Relaxed structures from a DFT study of an adlayer of NiCp on Al/Ni-terminated NiAl(110)

They can include metastable forms and reference structures, such as a clean host or a free molecule. Learned potentials proposed many of the starting structures, and made any amorphous part.

A slab (Al32C15H15Ni35), relaxed in rev-vdW-DF2 with the first 32 atoms held:
97
Lattice="9.9787 0 0 -3.3262 9.408 0 0 0 25" pbc="T T F"
Ni 0 0 6
Al 2.495 0 6
Ni 4.989 0 6
Al 7.484 0 6
Al -0.832 2.352 6
Ni 1.663 2.352 6
Al 4.158 2.352 6
Ni 6.652 2.352 6
Ni -1.663 4.704 6
Al 0.832 4.704 6
Ni 3.326 4.704 6
Al 5.821 4.704 6
Al -2.495 7.056 6
Ni 0 7.056 6
Al 2.495 7.056 6
Ni 4.989 7.056 6
Al 0.832 1.176 8.037
Ni 3.326 1.176 8.037
Al 5.821 1.176 8.037
Ni 8.316 1.176 8.037
Ni 0 3.528 8.037
Al 2.495 3.528 8.037
Ni 4.989 3.528 8.037
Al 7.484 3.528 8.037
Al -0.832 5.88 8.037
Ni 1.663 5.88 8.037
Al 4.158 5.88 8.037
Ni 6.653 5.88 8.037
Ni -1.663 8.232 8.037
Al 0.832 8.232 8.037
Ni 3.326 8.232 8.037
Al 5.821 8.232 8.037
Ni 5.017 0.021 10.037
Ni 1.654 2.356 10.007
Al 9.127 2.364 10.013
Ni 3.316 4.708 10.018
Ni 8.292 4.734 10.045
Al -0.83 9.401 10.012
Al 7.494 0.015 10.076
Al 4.159 2.363 10.06
Ni 6.617 2.361 10.072
Al 0.82 4.71 10.05
Al 5.793 4.714 10.075
Ni -0.002 7.026 10.075
Al 2.493 7.05 10.059
Ni 4.989 7.08 10.091
Al 7.468 7.076 10.07
Ni 6.632 9.395 10.054
Ni 3.316 1.131 11.928
Ni -0.074 3.529 11.937
Ni 8.371 1.258 11.982
Ni 4.913 3.548 12.044
Ni 1.646 5.855 12.017
Ni 6.614 5.922 12.001
Ni 3.331 8.23 11.978
Ni -1.659 8.322 11.977
Al 0.817 1.187 12.122
Al 2.406 3.443 12.068
Al 7.432 3.564 12.127
Al 0.849 8.234 12.092
Al 5.816 1.188 12.228
Al -0.863 5.897 12.193
Al 4.172 5.949 12.228
Al 5.839 8.27 12.594
Ni 7.357 0.168 13.851
Ni 3.098 4.665 13.853
Ni -2.254 6.995 13.89
H 0.466 6.302 14.594
H 3.035 1.997 14.87
C -0.505 6.561 15.012
C 3.067 3.035 15.197
H 5.27 3.515 15.246
H -0.414 8.8 15.187
H 5.004 1.136 15.292
H 7.258 2.647 15.349
H -1.479 4.553 15.256
C -0.966 7.875 15.333
C 6.019 0.768 15.397
C 7.207 1.565 15.445
H 0.892 3.535 15.414
C 4.243 3.836 15.384
C -1.536 5.633 15.369
C 1.932 3.847 15.481
C 8.318 0.697 15.646
H 2.404 7.956 15.558
C 3.075 8.81 15.564
H 9.358 1.009 15.72
C 4.492 8.765 15.725
C 3.822 5.135 15.803
C 2.403 5.141 15.859
C 7.354 6.374 15.911
C -2.27 7.758 15.894
H 5.088 7.873 15.872
H 4.463 5.971 16.052
H 1.783 5.967 16.193
H 6.446 5.941 16.317
H -2.859 8.577 16.294

A slab (Al32C20H20Ni36), relaxed in rev-vdW-DF2 with the first 32 atoms held:
108
Lattice="9.9787 0 0 -3.3262 9.408 0 0 0 25" pbc="T T F"
Ni 0 0 6
Al 2.495 0 6
Ni 4.989 0 6
Al 7.484 0 6
Al -0.832 2.352 6
Ni 1.663 2.352 6
Al 4.158 2.352 6
Ni 6.652 2.352 6
Ni -1.663 4.704 6
Al 0.832 4.704 6
Ni 3.326 4.704 6
Al 5.821 4.704 6
Al -2.495 7.056 6
Ni 0 7.056 6
Al 2.495 7.056 6
Ni 4.989 7.056 6
Al 0.832 1.176 8.037
Ni 3.326 1.176 8.037
Al 5.821 1.176 8.037
Ni 8.316 1.176 8.037
Ni 0 3.528 8.037
Al 2.495 3.528 8.037
Ni 4.989 3.528 8.037
Al 7.484 3.528 8.037
Al -0.832 5.88 8.037
Ni 1.663 5.88 8.037
Al 4.158 5.88 8.037
Ni 6.653 5.88 8.037
Ni -1.663 8.232 8.037
Al 0.832 8.232 8.037
Ni 3.326 8.232 8.037
Al 5.821 8.232 8.037
Al 4.157 2.341 9.993
Al -0.821 2.356 9.993
Al 7.483 7.045 9.993
Al 2.505 7.061 9.993
Al 7.486 0.003 10.073
Ni 1.67 2.357 10.075
Ni 6.662 2.357 10.063
Al 0.833 4.707 10.074
Ni 3.325 4.694 10.063
Al 5.819 4.702 10.073
Ni 8.313 4.696 10.075
Ni 0.01 7.061 10.063
Ni 4.996 7.061 10.075
Al -0.834 9.405 10.074
Ni 1.66 9.4 10.075
Ni 6.651 9.398 10.063
Ni 8.382 1.303 11.949
Ni 4.893 3.424 11.949
Ni 1.73 6.007 11.949
Ni -1.761 8.126 11.949
Ni 3.372 1.281 11.967
Ni -0.083 3.451 11.967
Ni 6.698 5.984 11.967
Ni 3.243 8.155 11.967
Al 0.878 1.138 12.202
Al 5.873 1.146 12.202
Al -0.78 5.849 12.203
Al 4.204 5.842 12.203
Al 2.401 3.602 12.274
Al 7.384 3.592 12.273
Al 0.73 8.297 12.274
Al 5.726 8.306 12.274
Ni 7.458 0.093 13.817
Ni 5.726 4.697 13.818
Ni 0.808 4.796 13.817
Ni -0.927 9.401 13.817
H 4.925 1.172 14.573
H 0.548 2.028 14.577
H -1.727 5.864 14.577
H 3.864 6.725 14.572
C 5.884 0.827 14.952
C 1.188 1.234 14.955
H 7.115 2.682 14.96
H 3.172 4.157 14.962
C -0.766 5.524 14.955
C 4.51 5.937 14.951
H 0.455 7.386 14.954
H 6.491 8.872 14.951
C 7.035 1.633 15.211
C 4.134 4.582 15.212
C 0.382 6.337 15.208
C -2.523 9.289 15.206
H 6.452 6.999 15.346
H 2.205 8.049 15.348
C 2.542 1.379 15.402
H 3.136 2.283 15.36
H -1.107 3.338 15.359
C -0.452 4.199 15.401
C 5.864 6.092 15.394
C 2.864 8.907 15.396
C 8.01 0.833 15.846
C 5.214 3.931 15.846
C 1.363 5.544 15.842
C -1.449 8.627 15.84
C 2.957 0.136 15.955
C 0.858 4.221 15.955
C 6.288 4.855 15.953
C 4.171 8.92 15.954
H 8.971 1.174 16.214
H 5.214 2.912 16.215
H 2.324 5.89 16.205
H -1.456 7.606 16.203
H 1.362 3.385 16.429
H 7.246 4.666 16.427
H 4.67 8.081 16.428
H 0.586 9.347 16.43

A slab (Al32C20H20Ni36), relaxed in rev-vdW-DF2 with the first 32 atoms held:
108
Lattice="9.9787 0 0 -3.3262 9.408 0 0 0 25" pbc="T T F"
Ni 0 0 6
Al 2.495 0 6
Ni 4.989 0 6
Al 7.484 0 6
Al -0.832 2.352 6
Ni 1.663 2.352 6
Al 4.158 2.352 6
Ni 6.652 2.352 6
Ni -1.663 4.704 6
Al 0.832 4.704 6
Ni 3.326 4.704 6
Al 5.821 4.704 6
Al -2.495 7.056 6
Ni 0 7.056 6
Al 2.495 7.056 6
Ni 4.989 7.056 6
Al 0.832 1.176 8.037
Ni 3.326 1.176 8.037
Al 5.821 1.176 8.037
Ni 8.316 1.176 8.037
Ni 0 3.528 8.037
Al 2.495 3.528 8.037
Ni 4.989 3.528 8.037
Al 7.484 3.528 8.037
Al -0.832 5.88 8.037
Ni 1.663 5.88 8.037
Al 4.158 5.88 8.037
Ni 6.653 5.88 8.037
Ni -1.663 8.232 8.037
Al 0.832 8.232 8.037
Ni 3.326 8.232 8.037
Al 5.821 8.232 8.037
Al -0.828 2.343 9.99
Al 4.162 2.352 10.006
Al -2.491 7.047 9.989
Al 2.5 7.056 10.006
Al 2.503 0.014 10.068
Ni 6.657 2.338 10.072
Ni 1.669 2.368 10.069
Ni -1.659 4.694 10.059
Al 0.84 4.718 10.068
Ni 3.333 4.701 10.085
Al 5.825 4.69 10.075
Ni 4.994 7.043 10.072
Ni 0.007 7.072 10.069
Ni -3.322 9.398 10.059
Ni 1.669 9.405 10.085
Al 4.162 9.394 10.075
Ni 8.382 1.269 11.948
Ni -0.061 3.437 11.92
Ni 6.72 5.974 11.948
Ni -1.724 8.142 11.919
Ni 3.396 1.282 11.988
Ni 4.921 3.422 11.988
Ni 1.734 5.987 11.988
Ni 3.259 8.127 11.989
Al 0.905 1.12 12.203
Al 5.892 1.123 12.234
Al 7.408 3.588 12.239
Al -0.758 5.824 12.203
Al 4.23 5.827 12.233
Al 5.745 8.292 12.24
Al 2.424 3.581 12.268
Al 0.761 8.285 12.269
Ni 7.495 0.038 13.846
Ni 0.762 4.69 13.824
Ni 5.832 4.741 13.844
Ni -0.903 9.392 13.825
H -0.138 2.111 14.419
H -1.79 6.807 14.424
H 5.019 1.176 14.639
H 3.348 5.866 14.634
H 7.258 2.635 14.844
H 5.577 7.337 14.846
C 0.189 3.034 14.887
C -1.468 7.732 14.889
C 5.981 0.824 15.008
C 4.311 5.518 15.004
H 2.375 2.717 15.102
H 8.26 4.188 15.117
H 0.72 7.427 15.102
H 6.597 8.876 15.12
C 7.16 1.614 15.174
C 5.485 6.314 15.175
C 1.527 3.369 15.264
C -0.656 4.108 15.289
C -0.131 8.076 15.264
C -2.317 8.802 15.29
C 4.614 4.214 15.527
C 2.952 8.928 15.534
H 3.965 3.352 15.569
H 2.298 8.069 15.581
C 8.135 0.835 15.847
C 6.463 5.54 15.848
C 1.489 4.626 15.938
C -0.175 9.334 15.934
C 1.805 0.364 15.952
C 0.145 5.072 15.955
C 5.919 4.252 16.074
C 4.258 8.959 16.077
H 9.105 1.182 16.182
H 7.43 5.892 16.186
H 3.985 0.436 16.405
H 1.443 1.268 16.43
H 2.324 5.13 16.411
H -0.214 5.975 16.435
H 6.402 3.441 16.609
H 4.738 8.146 16.613

A slab (Al32C20H20Ni36), relaxed in rev-vdW-DF2 with the first 32 atoms held:
108
Lattice="9.9787 0 0 -3.3262 9.408 0 0 0 25" pbc="T T F"
Ni 0 0 6
Al 2.495 0 6
Ni 4.989 0 6
Al 7.484 0 6
Al -0.832 2.352 6
Ni 1.663 2.352 6
Al 4.158 2.352 6
Ni 6.652 2.352 6
Ni -1.663 4.704 6
Al 0.832 4.704 6
Ni 3.326 4.704 6
Al 5.821 4.704 6
Al -2.495 7.056 6
Ni 0 7.056 6
Al 2.495 7.056 6
Ni 4.989 7.056 6
Al 0.832 1.176 8.037
Ni 3.326 1.176 8.037
Al 5.821 1.176 8.037
Ni 8.316 1.176 8.037
Ni 0 3.528 8.037
Al 2.495 3.528 8.037
Ni 4.989 3.528 8.037
Al 7.484 3.528 8.037
Al -0.832 5.88 8.037
Ni 1.663 5.88 8.037
Al 4.158 5.88 8.037
Ni 6.653 5.88 8.037
Ni -1.663 8.232 8.037
Al 0.832 8.232 8.037
Ni 3.326 8.232 8.037
Al 5.821 8.232 8.037
Al 9.147 2.347 9.992
Al 4.158 2.354 10.006
Al 2.497 7.059 10.005
Al 7.484 7.051 9.988
Al 2.497 0.019 10.067
Ni 6.652 2.342 10.072
Ni 1.664 2.373 10.069
Al 0.835 4.722 10.068
Ni 3.327 4.704 10.085
Al 5.82 4.694 10.076
Ni 8.315 4.698 10.059
Ni 4.99 7.048 10.07
Ni 0.003 7.078 10.068
Ni 1.663 9.407 10.085
Al 4.156 9.398 10.075
Ni 6.65 9.402 10.059
Ni -0.07 3.449 11.923
Ni 6.713 5.985 11.948
Ni -1.733 8.151 11.917
Ni 3.385 1.288 11.99
Ni 8.371 1.276 11.95
Ni 4.91 3.426 11.989
Ni 1.725 5.995 11.986
Ni 3.249 8.134 11.991
Al 0.891 1.13 12.203
Al 5.882 1.129 12.232
Al 7.399 3.596 12.236
Al -0.768 5.834 12.201
Al 4.222 5.835 12.226
Al 5.737 8.299 12.241
Al 2.411 3.589 12.271
Al 0.75 8.293 12.273
Ni 7.482 0.047 13.85
Ni 0.747 4.714 13.828
Ni 5.82 4.751 13.839
Ni -0.929 9.406 13.823
H -0.146 2.146 14.426
H -1.761 6.802 14.436
H 5.001 1.146 14.648
H 3.292 5.766 14.613
H 7.218 2.644 14.826
H 5.447 7.333 14.84
C 0.171 3.07 14.897
C -1.463 7.738 14.894
C 5.968 0.815 15.023
C 4.265 5.46 14.994
H 2.355 2.76 15.148
H 8.234 4.22 15.102
H 0.729 7.486 15.129
H 6.572 8.834 15.102
C 7.137 1.624 15.168
C 5.401 6.308 15.17
C 1.502 3.409 15.294
C -0.682 4.143 15.285
C -0.138 8.116 15.276
C -2.342 8.79 15.279
C 4.621 4.17 15.517
H 4.01 3.279 15.553
H 2.319 8.064 15.631
C 2.96 8.931 15.565
C 8.128 0.867 15.844
C 6.41 5.575 15.846
C 1.753 0.38 15.934
C -0.216 9.382 15.931
C 1.452 4.667 15.963
C 0.108 5.11 15.96
C 5.921 4.266 16.07
C 4.269 8.99 16.099
H 9.097 1.229 16.164
H 7.362 5.967 16.184
H 3.928 0.508 16.402
H 1.366 1.279 16.4
H 2.281 5.174 16.445
H -0.258 6.014 16.433
H 6.439 3.478 16.607
H 4.766 8.192 16.642
